Relaxed structures from a DFT study of an adlayer of Cp on Al/Ni-terminated NiAl(110)

They can include metastable forms and reference structures, such as a clean host or a free molecule. Learned potentials proposed many of the starting structures, and made any amorphous part.

A slab (Al56C5H5Ni56), relaxed in rev-vdW-DF2 with the first 56 atoms held:
122
Lattice="14.112 0 0 -4.704 11.6418 0 0 0 25" pbc="T T F"
Ni 0 0 6
Ni 7.056 0 6
Al 4.704 0.832 6
Al 11.76 0.832 6
Ni 2.352 1.663 6
Ni 9.408 1.663 6
Al 0 2.495 6
Al 7.056 2.495 6
Ni 4.704 3.326 6
Ni 11.76 3.326 6
Al 2.352 4.158 6
Al 9.408 4.158 6
Ni 0 4.989 6
Ni 7.056 4.989 6
Al -2.352 5.821 6
Al 4.704 5.821 6
Ni 2.352 6.652 6
Ni 9.408 6.652 6
Al 0 7.484 6
Al 7.056 7.484 6
Ni -2.352 8.316 6
Ni 4.704 8.316 6
Al 2.352 9.147 6
Al 9.408 9.147 6
Ni 0 9.979 6
Ni 7.056 9.979 6
Al -2.352 10.81 6
Al 4.704 10.81 6
Ni 3.528 0 8.037
Ni 10.584 0 8.037
Al 1.176 0.832 8.037
Al 8.232 0.832 8.037
Ni 5.88 1.663 8.037
Ni 12.936 1.663 8.037
Al 3.528 2.495 8.037
Al 10.584 2.495 8.037
Ni 1.176 3.326 8.037
Ni 8.232 3.326 8.037
Al -1.176 4.158 8.037
Al 5.88 4.158 8.037
Ni 3.528 4.989 8.037
Ni 10.584 4.989 8.037
Al 1.176 5.821 8.037
Al 8.232 5.821 8.037
Ni -1.176 6.652 8.037
Ni 5.88 6.652 8.037
Al 3.528 7.484 8.037
Al 10.584 7.484 8.037
Ni 1.176 8.316 8.037
Ni 8.232 8.316 8.037
Al -1.176 9.147 8.037
Al 5.88 9.147 8.037
Ni -3.528 9.979 8.037
Ni 3.528 9.979 8.037
Al 1.176 10.81 8.037
Al 8.232 10.81 8.037
Ni 9.415 1.684 10.019
Ni 11.754 3.327 10.044
Ni -0.009 4.979 10.044
Ni 7.074 5.006 10.021
Ni 2.347 6.646 10.034
Ni 9.405 6.657 10.043
Al -0.017 7.474 10.046
Ni -2.373 8.309 10.018
Ni 4.716 8.332 10.034
Ni 7.06 9.99 10.044
Al 4.713 10.828 10.044
Ni 9.388 11.63 10.023
Ni 7.029 0.013 10.11
Al 11.755 0.838 10.065
Ni 2.35 1.642 10.071
Al -0.015 2.491 10.058
Al 7.055 2.501 10.094
Ni 4.722 3.321 10.072
Al 2.346 4.163 10.056
Al 9.417 4.171 10.058
Al 4.711 5.839 10.06
Al 11.754 5.819 10.069
Al 7.061 7.495 10.067
Al 2.357 9.139 10.066
Al 9.396 9.142 10.057
Ni 0.001 10.002 10.111
Al -2.354 10.809 10.095
Al 4.701 0.832 10.169
Ni 10.594 0.008 11.991
Ni 12.899 1.673 11.994
Ni 1.153 3.33 11.973
Ni 8.279 3.384 11.985
Ni 3.529 5.015 11.972
Ni 10.581 4.996 12.001
Ni -1.187 6.631 11.995
Ni 5.889 6.698 11.994
Ni 1.145 8.255 11.955
Ni 8.232 8.326 12
Ni -3.593 9.946 11.986
Ni 3.589 9.99 11.952
Al 1.075 0.831 12.128
Al 8.288 0.86 12.112
Al 3.491 2.547 12.107
Al 5.911 4.256 12.123
Al -1.221 9.096 12.11
Ni 3.39 0.002 12.173
Ni 5.921 1.792 12.168
Al 10.579 2.506 12.213
Al -1.187 4.154 12.201
Al 1.174 5.804 12.195
Al 8.238 5.848 12.21
Al 3.522 7.5 12.174
Al 10.578 7.478 12.208
Al 5.892 9.163 12.206
Al 1.241 10.715 12.192
Al 8.214 10.816 12.215
C 3.669 1.013 14.088
C 4.879 1.87 14.083
C 6.021 1.008 14.168
C -0.601 11.293 14.173
C 0.862 11.26 14.219
H 2.725 1.359 14.512
H 4.868 2.876 14.507
H 6.979 1.332 14.576
H -1.223 10.496 14.58
H 1.395 10.507 14.803

A slab (Al56C5H5Ni56), relaxed in rev-vdW-DF2 with the first 56 atoms held:
122
Lattice="14.112 0 0 -4.704 11.6418 0 0 0 25" pbc="T T F"
Ni 0 0 6
Ni 7.056 0 6
Al 4.704 0.832 6
Al 11.76 0.832 6
Ni 2.352 1.663 6
Ni 9.408 1.663 6
Al 0 2.495 6
Al 7.056 2.495 6
Ni 4.704 3.326 6
Ni 11.76 3.326 6
Al 2.352 4.158 6
Al 9.408 4.158 6
Ni 0 4.989 6
Ni 7.056 4.989 6
Al -2.352 5.821 6
Al 4.704 5.821 6
Ni 2.352 6.652 6
Ni 9.408 6.652 6
Al 0 7.484 6
Al 7.056 7.484 6
Ni -2.352 8.316 6
Ni 4.704 8.316 6
Al 2.352 9.147 6
Al 9.408 9.147 6
Ni 0 9.979 6
Ni 7.056 9.979 6
Al -2.352 10.81 6
Al 4.704 10.81 6
Ni 3.528 0 8.037
Ni 10.584 0 8.037
Al 1.176 0.832 8.037
Al 8.232 0.832 8.037
Ni 5.88 1.663 8.037
Ni 12.936 1.663 8.037
Al 3.528 2.495 8.037
Al 10.584 2.495 8.037
Ni 1.176 3.326 8.037
Ni 8.232 3.326 8.037
Al -1.176 4.158 8.037
Al 5.88 4.158 8.037
Ni 3.528 4.989 8.037
Ni 10.584 4.989 8.037
Al 1.176 5.821 8.037
Al 8.232 5.821 8.037
Ni -1.176 6.652 8.037
Ni 5.88 6.652 8.037
Al 3.528 7.484 8.037
Al 10.584 7.484 8.037
Ni 1.176 8.316 8.037
Ni 8.232 8.316 8.037
Al -1.176 9.147 8.037
Al 5.88 9.147 8.037
Ni -3.528 9.979 8.037
Ni 3.528 9.979 8.037
Al 1.176 10.81 8.037
Al 8.232 10.81 8.037
Ni 0.012 0.017 10.034
Ni 2.355 1.675 10.044
Al 0.009 2.513 10.044
Ni 4.684 3.314 10.023
Ni 0.007 5.011 10.019
Ni 2.346 6.654 10.044
Ni -2.334 8.332 10.021
Ni 4.695 8.306 10.044
Ni -0.003 9.983 10.043
Ni 7.051 9.972 10.034
Al 4.687 10.8 10.046
Ni 2.331 11.635 10.018
Al 4.692 0.826 10.057
Al 11.764 0.824 10.067
Ni 9.408 1.686 10.11
Al 7.054 2.493 10.094
Ni 11.733 3.339 10.11
Al 2.347 4.164 10.065
Ni 7.054 4.969 10.072
Al -2.353 5.828 10.093
Al 4.689 5.817 10.058
Ni 9.426 6.647 10.073
Al 0.01 7.498 10.058
Al 7.05 7.489 10.056
Al 2.346 9.145 10.069
Al 9.415 9.165 10.06
Al -2.348 10.821 10.068
Al 9.405 4.158 10.168
Ni 3.527 0.01 12
Ni 5.815 1.632 11.986
Ni 12.996 1.676 11.953
Ni 1.185 3.334 11.991
Ni 3.49 5 11.994
Ni -1.129 6.711 11.985
Ni 5.856 6.656 11.974
Ni 1.173 8.323 12.002
Ni 8.234 8.342 11.973
Ni -3.52 10.025 11.994
Ni 3.517 9.958 11.995
Ni 5.848 11.582 11.955
Al 8.186 0.781 12.11
Al -1.12 4.187 12.113
Al 5.778 4.158 12.128
Al 8.195 5.874 12.106
Al 10.615 7.582 12.123
Al 1.188 0.847 12.206
Al 10.647 2.401 12.191
Al 3.509 2.5 12.216
Ni 8.094 3.333 12.17
Ni 10.625 5.117 12.166
Al 1.171 5.833 12.213
Al 3.517 7.481 12.201
Al 5.878 9.131 12.196
Al -1.171 9.175 12.21
Al 1.17 10.805 12.208
Al 8.225 10.827 12.174
C 8.373 4.351 14.087
C 9.589 5.2 14.085
C 10.26 2.943 14.22
C 8.798 2.986 14.174
C 10.724 4.33 14.17
H 7.429 4.702 14.507
H 9.586 6.208 14.505
H 8.169 2.194 14.58
H 11.685 4.646 14.577
H 10.787 2.188 14.806

A slab (Al56C5H5Ni56), relaxed in rev-vdW-DF2 with the first 56 atoms held:
122
Lattice="14.112 0 0 -4.704 11.6418 0 0 0 25" pbc="T T F"
Ni 0 0 6
Ni 7.056 0 6
Al 4.704 0.832 6
Al 11.76 0.832 6
Ni 2.352 1.663 6
Ni 9.408 1.663 6
Al 0 2.495 6
Al 7.056 2.495 6
Ni 4.704 3.326 6
Ni 11.76 3.326 6
Al 2.352 4.158 6
Al 9.408 4.158 6
Ni 0 4.989 6
Ni 7.056 4.989 6
Al -2.352 5.821 6
Al 4.704 5.821 6
Ni 2.352 6.652 6
Ni 9.408 6.652 6
Al 0 7.484 6
Al 7.056 7.484 6
Ni -2.352 8.316 6
Ni 4.704 8.316 6
Al 2.352 9.147 6
Al 9.408 9.147 6
Ni 0 9.979 6
Ni 7.056 9.979 6
Al -2.352 10.81 6
Al 4.704 10.81 6
Ni 3.528 0 8.037
Ni 10.584 0 8.037
Al 1.176 0.832 8.037
Al 8.232 0.832 8.037
Ni 5.88 1.663 8.037
Ni 12.936 1.663 8.037
Al 3.528 2.495 8.037
Al 10.584 2.495 8.037
Ni 1.176 3.326 8.037
Ni 8.232 3.326 8.037
Al -1.176 4.158 8.037
Al 5.88 4.158 8.037
Ni 3.528 4.989 8.037
Ni 10.584 4.989 8.037
Al 1.176 5.821 8.037
Al 8.232 5.821 8.037
Ni -1.176 6.652 8.037
Ni 5.88 6.652 8.037
Al 3.528 7.484 8.037
Al 10.584 7.484 8.037
Ni 1.176 8.316 8.037
Ni 8.232 8.316 8.037
Al -1.176 9.147 8.037
Al 5.88 9.147 8.037
Ni -3.528 9.979 8.037
Ni 3.528 9.979 8.037
Al 1.176 10.81 8.037
Al 8.232 10.81 8.037
Ni 2.362 1.666 10.036
Al 7.041 2.48 10.049
Ni 4.706 3.325 10.046
Ni 7.049 4.976 10.028
Ni 2.357 6.649 10.04
Al 0.018 7.495 10.047
Ni -2.338 8.322 10.025
Ni 4.703 8.309 10.045
Ni 0.002 9.98 10.045
Ni 7.056 9.964 10.034
Ni -4.7 11.638 10.029
Ni 2.351 11.634 10.039
Al 4.705 0.829 10.071
Al 11.759 0.82 10.064
Ni 9.402 1.664 10.054
Al 0.008 2.492 10.065
Al 2.361 4.162 10.058
Al 9.416 4.157 10.103
Ni -0.001 4.995 10.054
Al 4.706 5.818 10.068
Al 11.758 5.816 10.102
Ni 9.426 6.628 10.072
Al 7.06 7.475 10.067
Al 2.354 9.144 10.069
Al 9.413 9.143 10.067
Al -2.349 10.813 10.071
Al 4.697 10.8 10.058
Ni 11.757 3.332 10.171
Ni 3.536 0.004 11.998
Ni 5.877 1.655 11.996
Ni 12.937 1.66 11.975
Ni 1.213 3.329 11.974
Ni 8.163 3.279 11.961
Ni 3.535 4.984 11.992
Ni 5.863 6.649 11.993
Ni -1.111 6.707 11.96
Ni 1.18 8.32 11.996
Ni 8.238 8.306 11.992
Ni -3.523 10.001 11.991
Ni 3.528 9.96 11.994
Ni 5.865 11.598 11.975
Ni 10.591 4.992 12.128
Al 8.188 5.818 12.139
Al 10.604 7.529 12.134
Al 1.182 0.839 12.182
Al 8.217 0.797 12.188
Al 10.553 2.426 12.21
Al 3.536 2.489 12.204
Al -1.107 4.166 12.221
Al 5.869 4.156 12.207
Al 1.207 5.825 12.19
Al 3.524 7.478 12.202
Al 5.886 9.13 12.195
Al -1.173 9.164 12.203
Al 1.179 10.807 12.201
Al 8.232 10.802 12.178
C 10.851 4.711 14.295
H 9.217 3.191 14.547
C 10.284 3.396 14.462
C -1.837 4.564 14.498
H 10.31 5.626 14.539
H -1.147 5.396 14.638
C 11.332 2.477 14.695
C 12.558 3.201 14.724
H 11.218 1.411 14.878
H -0.57 2.777 14.912

A slab (Al56C5H5Ni56), relaxed in rev-vdW-DF2 with the first 56 atoms held:
122
Lattice="14.112 0 0 -4.704 11.6418 0 0 0 25" pbc="T T F"
Ni 0 0 6
Ni 7.056 0 6
Al 4.704 0.832 6
Al 11.76 0.832 6
Ni 2.352 1.663 6
Ni 9.408 1.663 6
Al 0 2.495 6
Al 7.056 2.495 6
Ni 4.704 3.326 6
Ni 11.76 3.326 6
Al 2.352 4.158 6
Al 9.408 4.158 6
Ni 0 4.989 6
Ni 7.056 4.989 6
Al -2.352 5.821 6
Al 4.704 5.821 6
Ni 2.352 6.652 6
Ni 9.408 6.652 6
Al 0 7.484 6
Al 7.056 7.484 6
Ni -2.352 8.316 6
Ni 4.704 8.316 6
Al 2.352 9.147 6
Al 9.408 9.147 6
Ni 0 9.979 6
Ni 7.056 9.979 6
Al -2.352 10.81 6
Al 4.704 10.81 6
Ni 3.528 0 8.037
Ni 10.584 0 8.037
Al 1.176 0.832 8.037
Al 8.232 0.832 8.037
Ni 5.88 1.663 8.037
Ni 12.936 1.663 8.037
Al 3.528 2.495 8.037
Al 10.584 2.495 8.037
Ni 1.176 3.326 8.037
Ni 8.232 3.326 8.037
Al -1.176 4.158 8.037
Al 5.88 4.158 8.037
Ni 3.528 4.989 8.037
Ni 10.584 4.989 8.037
Al 1.176 5.821 8.037
Al 8.232 5.821 8.037
Ni -1.176 6.652 8.037
Ni 5.88 6.652 8.037
Al 3.528 7.484 8.037
Al 10.584 7.484 8.037
Ni 1.176 8.316 8.037
Ni 8.232 8.316 8.037
Al -1.176 9.147 8.037
Al 5.88 9.147 8.037
Ni -3.528 9.979 8.037
Ni 3.528 9.979 8.037
Al 1.176 10.81 8.037
Al 8.232 10.81 8.037
Al 4.722 0.842 10.047
Ni 2.366 1.669 10.025
Ni 9.407 1.656 10.045
Ni 4.706 3.327 10.045
Ni 11.76 3.312 10.034
Ni 0.005 4.985 10.029
Ni 7.055 4.982 10.039
Ni 2.362 6.655 10.036
Al 7.041 7.469 10.049
Ni 4.706 8.315 10.046
Ni 7.049 9.965 10.028
Ni 2.357 11.639 10.04
Al 11.764 0.822 10.067
Al 0.005 2.49 10.067
Al 7.058 2.491 10.069
Al 9.401 4.147 10.058
Al 2.356 4.16 10.071
Al 4.705 5.818 10.071
Al 11.759 5.809 10.064
Ni 9.402 6.653 10.054
Al 0.008 7.481 10.065
Al 9.416 9.146 10.103
Al 2.361 9.151 10.058
Ni -0.001 9.985 10.054
Al -2.353 10.805 10.102
Al 4.706 10.807 10.068
Ni -4.686 11.617 10.072
Ni -2.356 8.321 10.171
Ni 3.593 0.054 11.961
Ni 5.884 1.667 11.996
Ni 12.942 1.653 11.992
Ni 1.181 3.348 11.991
Ni 8.232 3.307 11.994
Ni 10.57 4.945 11.974
Ni 3.537 4.993 11.998
Ni -1.175 6.649 11.975
Ni 5.877 6.645 11.997
Ni 1.213 8.318 11.974
Ni 8.164 8.268 11.961
Ni 3.536 9.973 11.992
Ni 5.863 11.638 11.993
Al 1.196 0.876 12.134
Ni -3.521 9.98 12.127
Al 8.188 10.807 12.139
Al 8.228 0.825 12.202
Al 3.531 2.511 12.203
Al 10.591 2.477 12.195
Al -1.175 4.149 12.178
Al 5.883 4.154 12.201
Al 1.183 5.828 12.182
Al 8.218 5.786 12.188
Al 10.554 7.415 12.21
Al 3.536 7.478 12.204
Al 5.869 9.145 12.207
Al -1.106 9.155 12.22
Al 1.207 10.814 12.191
C -3.264 9.696 14.296
H 9.215 8.175 14.547
C 10.281 8.381 14.461
C -1.84 9.55 14.5
H -3.807 10.611 14.538
H -1.152 10.384 14.64
C -2.781 7.463 14.693
C -1.555 8.188 14.723
H 11.218 6.396 14.876
H -0.571 7.764 14.912

A slab (Al56C10H10Ni56), relaxed in rev-vdW-DF2 with the first 56 atoms held:
132
Lattice="14.112 0 0 -4.704 11.6418 0 0 0 25" pbc="T T F"
Ni 0 0 6
Ni 7.056 0 6
Al 4.704 0.832 6
Al 11.76 0.832 6
Ni 2.352 1.663 6
Ni 9.408 1.663 6
Al 0 2.495 6
Al 7.056 2.495 6
Ni 4.704 3.326 6
Ni 11.76 3.326 6
Al 2.352 4.158 6
Al 9.408 4.158 6
Ni 0 4.989 6
Ni 7.056 4.989 6
Al -2.352 5.821 6
Al 4.704 5.821 6
Ni 2.352 6.652 6
Ni 9.408 6.652 6
Al 0 7.484 6
Al 7.056 7.484 6
Ni -2.352 8.316 6
Ni 4.704 8.316 6
Al 2.352 9.147 6
Al 9.408 9.147 6
Ni 0 9.979 6
Ni 7.056 9.979 6
Al -2.352 10.81 6
Al 4.704 10.81 6
Ni 3.528 0 8.037
Ni 10.584 0 8.037
Al 1.176 0.832 8.037
Al 8.232 0.832 8.037
Ni 5.88 1.663 8.037
Ni 12.936 1.663 8.037
Al 3.528 2.495 8.037
Al 10.584 2.495 8.037
Ni 1.176 3.326 8.037
Ni 8.232 3.326 8.037
Al -1.176 4.158 8.037
Al 5.88 4.158 8.037
Ni 3.528 4.989 8.037
Ni 10.584 4.989 8.037
Al 1.176 5.821 8.037
Al 8.232 5.821 8.037
Ni -1.176 6.652 8.037
Ni 5.88 6.652 8.037
Al 3.528 7.484 8.037
Al 10.584 7.484 8.037
Ni 1.176 8.316 8.037
Ni 8.232 8.316 8.037
Al -1.176 9.147 8.037
Al 5.88 9.147 8.037
Ni -3.528 9.979 8.037
Ni 3.528 9.979 8.037
Al 1.176 10.81 8.037
Al 8.232 10.81 8.037
Ni 0 0 9.996
Ni 7.056 0 10.026
Al 11.764 0.835 10.033
Ni 9.416 1.682 10.038
Al 7.06 2.495 10.031
Ni 11.748 3.323 10.027
Al 9.409 4.159 10.047
Ni 7.042 5.018 10.048
Al -2.352 5.821 10.044
Ni 2.366 6.624 10.048
Al -0.001 7.483 10.047
Ni -2.34 8.318 10.027
Al 2.348 9.146 10.031
Ni -0.008 9.959 10.038
Al -2.356 10.807 10.033
Al 4.705 0.813 10.058
Ni 2.357 1.683 10.109
Al 0.004 2.496 10.091
Ni 4.66 3.325 10.087
Ni 0.004 4.966 10.068
Al 4.704 5.821 10.109
Ni 9.404 6.675 10.068
Ni 4.748 8.317 10.086
Al 9.404 9.146 10.091
Ni 7.052 9.959 10.109
Al 4.703 10.829 10.058
Al 2.343 4.146 10.15
Al 7.066 7.496 10.151
Ni 5.934 1.634 11.949
Ni 3.475 10.007 11.949
Ni 10.608 0.064 11.96
Ni 12.881 1.654 11.983
Ni 8.24 3.306 11.97
Ni 10.571 4.993 11.972
Ni -1.163 6.648 11.972
Ni 1.168 8.335 11.97
Ni -3.473 9.988 11.983
Ni -1.2 11.578 11.96
Al 1.14 0.788 12.112
Al 5.912 4.093 12.064
Al -1.26 4.162 12.128
Al 8.266 5.772 12.1
Al 1.143 5.869 12.1
Al 3.496 7.549 12.064
Al 10.669 7.48 12.128
Al 8.269 10.854 12.111
Al 8.249 0.828 12.184
Al 3.592 2.38 12.195
Al 10.569 2.514 12.214
Ni 1.055 3.325 12.173
Ni 3.522 5.054 12.162
Ni 5.887 6.588 12.162
Ni 8.354 8.317 12.173
Al -1.161 9.127 12.214
Al 5.816 9.261 12.195
Al 1.159 10.813 12.184
C 1.309 4.302 14.104
C 2.521 5.156 14.092
C 6.888 6.489 14.093
C 8.1 7.341 14.105
C 1.738 2.94 14.19
C 3.2 2.899 14.23
C 3.66 4.287 14.167
C 5.75 7.358 14.168
C 6.211 8.746 14.231
C 7.672 8.703 14.19
H 0.36 4.654 14.511
H 6.901 5.48 14.51
H 2.507 6.164 14.509
H 9.049 6.989 14.511
H 1.109 2.143 14.585
H 4.623 4.598 14.569
H 4.785 7.048 14.57
H 8.302 9.501 14.584
H 3.734 2.146 14.813
H 5.676 9.5 14.812

A slab (Al56C10H10Ni56), relaxed in rev-vdW-DF2 with the first 56 atoms held:
132
Lattice="14.112 0 0 -4.704 11.6418 0 0 0 25" pbc="T T F"
Ni 0 0 6
Ni 7.056 0 6
Al 4.704 0.832 6
Al 11.76 0.832 6
Ni 2.352 1.663 6
Ni 9.408 1.663 6
Al 0 2.495 6
Al 7.056 2.495 6
Ni 4.704 3.326 6
Ni 11.76 3.326 6
Al 2.352 4.158 6
Al 9.408 4.158 6
Ni 0 4.989 6
Ni 7.056 4.989 6
Al -2.352 5.821 6
Al 4.704 5.821 6
Ni 2.352 6.652 6
Ni 9.408 6.652 6
Al 0 7.484 6
Al 7.056 7.484 6
Ni -2.352 8.316 6
Ni 4.704 8.316 6
Al 2.352 9.147 6
Al 9.408 9.147 6
Ni 0 9.979 6
Ni 7.056 9.979 6
Al -2.352 10.81 6
Al 4.704 10.81 6
Ni 3.528 0 8.037
Ni 10.584 0 8.037
Al 1.176 0.832 8.037
Al 8.232 0.832 8.037
Ni 5.88 1.663 8.037
Ni 12.936 1.663 8.037
Al 3.528 2.495 8.037
Al 10.584 2.495 8.037
Ni 1.176 3.326 8.037
Ni 8.232 3.326 8.037
Al -1.176 4.158 8.037
Al 5.88 4.158 8.037
Ni 3.528 4.989 8.037
Ni 10.584 4.989 8.037
Al 1.176 5.821 8.037
Al 8.232 5.821 8.037
Ni -1.176 6.652 8.037
Ni 5.88 6.652 8.037
Al 3.528 7.484 8.037
Al 10.584 7.484 8.037
Ni 1.176 8.316 8.037
Ni 8.232 8.316 8.037
Al -1.176 9.147 8.037
Al 5.88 9.147 8.037
Ni -3.528 9.979 8.037
Ni 3.528 9.979 8.037
Al 1.176 10.81 8.037
Al 8.232 10.81 8.037
Ni 9.39 1.645 10.044
Ni 2.384 1.67 10.012
Al 0.028 2.501 10.038
Al 7.04 2.47 10.043
Ni 4.711 3.32 10.05
Ni 0.012 5.005 10.047
Ni 7.038 4.96 10.009
Ni 2.361 6.646 10.043
Al 0.028 7.497 10.035
Ni 4.695 8.286 10.02
Ni 0.023 9.992 10.024
Al 4.687 10.781 10.028
Ni 2.348 11.623 10.042
Al 4.717 0.833 10.056
Al 11.756 0.828 10.061
Al 9.419 4.144 10.093
Al 2.368 4.162 10.053
Al 4.699 5.803 10.052
Al 11.761 5.81 10.085
Ni 9.4 6.637 10.106
Al 7.061 7.467 10.086
Ni -2.342 8.345 10.062
Al 2.359 9.136 10.062
Ni 7.079 9.955 10.098
Al -2.347 10.814 10.091
Ni 9.412 11.612 10.093
Ni 11.768 3.337 10.158
Al 9.411 9.139 10.16
Ni 12.978 1.72 11.938
Ni -1.096 6.697 11.944
Ni 5.802 11.581 11.932
Ni 3.601 0.027 11.988
Ni 5.881 1.644 11.999
Ni 8.16 3.243 11.958
Ni 1.231 3.346 11.971
Ni 3.541 4.973 11.996
Ni 5.822 6.587 11.982
Ni 1.217 8.303 11.993
Ni 3.52 9.949 11.99
Al 1.233 0.879 12.095
Ni 10.618 4.957 12.117
Al 8.167 5.715 12.092
Al 10.639 7.466 12.075
Al 5.83 9.097 12.108
Al -1.065 9.159 12.134
Al 8.207 0.783 12.195
Al 10.559 2.408 12.172
Al 3.544 2.488 12.216
Al 5.867 4.126 12.222
Al -1.091 4.186 12.212
Al 1.216 5.823 12.195
Al 3.533 7.463 12.215
Ni 8.191 8.174 12.164
Ni -3.38 9.975 12.166
Al 1.2 10.799 12.216
Al 8.173 10.894 12.166
C 9.201 8.11 14.07
C 10.433 8.94 14.068
C 8.079 8.998 14.146
C -4.084 10.316 14.146
C 8.563 10.383 14.19
C 10.971 4.628 14.316
C 10.3 3.365 14.439
H 9.22 3.237 14.499
C -1.736 4.37 14.529
H 10.502 5.585 14.538
H 9.172 7.115 14.515
H -2.745 8.582 14.505
H 7.117 8.698 14.561
H -3.446 11.092 14.568
C 11.275 2.359 14.652
C 12.55 2.984 14.717
H -0.984 5.141 14.699
H 11.069 1.3 14.803
H 8.058 11.126 14.813
H -0.611 2.483 14.889

A slab (Al56C10H10Ni56), relaxed in rev-vdW-DF2 with the first 56 atoms held:
132
Lattice="14.112 0 0 -4.704 11.6418 0 0 0 25" pbc="T T F"
Ni 0 0 6
Ni 7.056 0 6
Al 4.704 0.832 6
Al 11.76 0.832 6
Ni 2.352 1.663 6
Ni 9.408 1.663 6
Al 0 2.495 6
Al 7.056 2.495 6
Ni 4.704 3.326 6
Ni 11.76 3.326 6
Al 2.352 4.158 6
Al 9.408 4.158 6
Ni 0 4.989 6
Ni 7.056 4.989 6
Al -2.352 5.821 6
Al 4.704 5.821 6
Ni 2.352 6.652 6
Ni 9.408 6.652 6
Al 0 7.484 6
Al 7.056 7.484 6
Ni -2.352 8.316 6
Ni 4.704 8.316 6
Al 2.352 9.147 6
Al 9.408 9.147 6
Ni 0 9.979 6
Ni 7.056 9.979 6
Al -2.352 10.81 6
Al 4.704 10.81 6
Ni 3.528 0 8.037
Ni 10.584 0 8.037
Al 1.176 0.832 8.037
Al 8.232 0.832 8.037
Ni 5.88 1.663 8.037
Ni 12.936 1.663 8.037
Al 3.528 2.495 8.037
Al 10.584 2.495 8.037
Ni 1.176 3.326 8.037
Ni 8.232 3.326 8.037
Al -1.176 4.158 8.037
Al 5.88 4.158 8.037
Ni 3.528 4.989 8.037
Ni 10.584 4.989 8.037
Al 1.176 5.821 8.037
Al 8.232 5.821 8.037
Ni -1.176 6.652 8.037
Ni 5.88 6.652 8.037
Al 3.528 7.484 8.037
Al 10.584 7.484 8.037
Ni 1.176 8.316 8.037
Ni 8.232 8.316 8.037
Al -1.176 9.147 8.037
Al 5.88 9.147 8.037
Ni -3.528 9.979 8.037
Ni 3.528 9.979 8.037
Al 1.176 10.81 8.037
Al 8.232 10.81 8.037
Ni 0.005 0.007 10.039
Al 4.673 0.811 10.025
Ni 2.332 1.657 10.018
Al -0.005 2.494 10.042
Ni -0.019 4.975 10.02
Al -2.343 5.838 10.037
Ni 9.426 6.681 10.002
Ni -2.358 8.32 10.048
Al 2.338 9.144 10.042
Ni -0.011 9.966 10.04
Ni 7.076 9.991 10.009
Al 4.707 10.818 10.049
Ni 2.338 11.64 10.048
Al 11.772 0.84 10.056
Al 7.071 2.493 10.098
Ni 4.7 3.337 10.098
Ni 11.761 3.345 10.054
Al 2.351 4.155 10.088
Al 9.408 4.172 10.075
Ni 2.349 6.623 10.077
Al -0.014 7.481 10.053
Al 7.059 7.487 10.086
Ni 4.723 8.298 10.067
Al 9.419 9.164 10.055
Al -2.358 10.807 10.068
Ni 9.421 1.691 10.154
Ni 7.042 4.982 10.152
Al 4.707 5.814 10.161
Ni 5.783 1.571 11.928
Ni 10.595 0.042 11.967
Ni 12.969 1.675 11.977
Ni 1.116 3.293 11.98
Ni 10.65 5.057 11.953
Ni -1.215 6.673 11.991
Ni 1.147 8.309 11.971
Ni 8.281 8.393 11.981
Ni -3.529 9.991 12.003
Ni 3.512 9.967 11.951
Ni -1.191 11.619 11.996
Al 3.467 2.449 12.11
Ni 8.319 3.328 12.086
Al 1.063 5.822 12.127
Al 8.308 5.894 12.071
Al 3.493 7.526 12.101
Al 5.909 9.238 12.11
Al 1.176 0.823 12.212
Al 8.2 0.783 12.182
Al 10.669 2.519 12.232
Al 5.902 4.066 12.163
Al -1.169 4.17 12.201
Ni 3.365 5.009 12.163
Ni 5.932 6.768 12.161
Al 10.579 7.515 12.224
Al -1.187 9.147 12.203
Al 1.16 10.767 12.191
Al 8.24 10.844 12.197
C 4.048 4.665 14.135
C 3.666 6.046 14.067
C 6.017 5.956 14.146
C 4.909 6.858 14.075
C 5.516 4.573 14.178
C 8.613 3.081 14.272
C 7.923 1.826 14.421
H 6.84 1.705 14.458
C 10.01 2.808 14.527
H 8.163 4.052 14.474
H 2.736 6.42 14.499
H 4.934 7.863 14.5
H 3.403 3.899 14.566
H 6.982 6.248 14.563
C 8.879 0.819 14.699
H 10.765 3.577 14.693
C 10.159 1.429 14.771
H 5.986 3.837 14.837
H 3.959 11.407 14.865
H 11.096 0.917 14.976
